Relaxed crystal structures

YInAl2O6 (Pmn21), relaxed in r2SCAN:
{"group": "Pmn2_1", "cell": {"a": 7.377, "b": 5.3, "c": 5.117}, "sites": [["Y", "2a", 0, 0.8036, 0.987], ["In", "2a", 0, 0.3073, 0.5188], ["Al", "4b", 0.2498, 0.7453, 0.501], ["O", "2a", 0, 0.2219, 0.1103], ["O", "2a", 0, 0.713, 0.412], ["O", "4b", 0.1974, 0.0516, 0.6966], ["O", "4b", 0.1984, 0.5407, 0.7938]]}

YInAl2O6 (Pmc21), relaxed in r2SCAN:
{"group": "Pmc2_1", "cell": {"a": 7.377, "b": 5.123, "c": 5.29}, "sites": [["Y", "2a", 0, 0.7336, 0.054], ["In", "2b", 0.5, 0.762, 0.9444], ["Al", "4c", 0.2534, 0.2538, -0.0006], ["O", "2a", 0, 0.8397, 0.4759], ["O", "2b", 0.5, 0.6447, 0.5419], ["O", "4c", 0.2016, 0.454, 0.292], ["O", "4c", 0.3044, 0.0541, 0.6941]]}

ScInAl2O6 (Pmc21), relaxed in r2SCAN:
{"group": "Pmc2_1", "cell": {"a": 7.295, "b": 5, "c": 5.228}, "sites": [["Sc", "2a", 0, 0.7287, 0.069], ["In", "2b", 0.5, 0.7657, 0.9435], ["Al", "4c", 0.2454, 0.2487, 0.0021], ["O", "2a", 0, 0.8714, 0.4564], ["O", "2b", 0.5, 0.644, 0.5461], ["O", "4c", 0.1849, 0.4468, 0.3015], ["O", "4c", 0.3029, 0.0609, 0.6937]]}

MgInAlSiO6 (P21), relaxed in r2SCAN:
{"group": "P2_1", "cell": {"a": 4.932, "b": 5.093, "c": 7.178, "beta": 90.09}, "sites": [["Mg", "2a", 0.7376, 0.056, -0.0006], ["In", "2a", 0.7661, 0.9486, 0.4999], ["Al", "2a", 0.2539, 0.0029, 0.2366], ["Si", "2a", 0.2534, 0.0029, 0.7636], ["O", "2a", 0.8606, 0.4589, 0.0084], ["O", "2a", 0.6502, 0.5363, 0.4923], ["O", "2a", 0.4539, 0.312, 0.1948], ["O", "2a", 0.4341, 0.2968, 0.8081], ["O", "2a", 0.0423, 0.7, 0.3013], ["O", "2a", 0.058, 0.7144, 0.6959]]}

ScInAl2O6 (P-3m1), relaxed in r2SCAN:
{"group": "P-3m1", "cell": {"a": 3.198, "c": 12.008}, "sites": [["In", "1a", 0, 0, 0], ["Sc", "1b", 0, 0, 0.5], ["Al", "2d", "1/3", "2/3", 0.2525], ["O", "2d", "1/3", "2/3", 0.0939], ["O", "2d", "1/3", "2/3", 0.4121], ["O", "2d", "1/3", "2/3", 0.7481]]}

InAlO3 (P63/mmc), relaxed in r2SCAN:
{"group": "P6_3/mmc", "cell": {"a": 3.228, "c": 12.041}, "sites": [["In", "2a", 0, 0, 0], ["Al", "2c", "1/3", "2/3", 0.25], ["O", "2d", "1/3", "2/3", 0.75], ["O", "4f", "1/3", "2/3", 0.0925]]}

ScInAl2O6 (Pna21), relaxed in r2SCAN:
{"group": "Pna2_1", "cell": {"a": 5.141, "b": 8.852, "c": 9.648}, "sites": [["Sc", "4a", 0.1833, 0.147, 0.583], ["In", "4a", 0.661, 0.0345, 0.8098], ["Al", "4a", 0.1539, 0.1573, 0.0143], ["Al", "4a", 0.8197, 0.1667, 0.3066], ["O", "4a", 0.9912, 0.3146, 0.4172], ["O", "4a", 0.4887, 0.4941, 0.4349], ["O", "4a", 0.6802, 0.0168, 0.2036], ["O", "4a", 0.1422, 0.168, 0.2009], ["O", "4a", 0.8436, 0.1762, 0.6745], ["O", "4a", 0.4745, 0.1838, 0.9567]]}
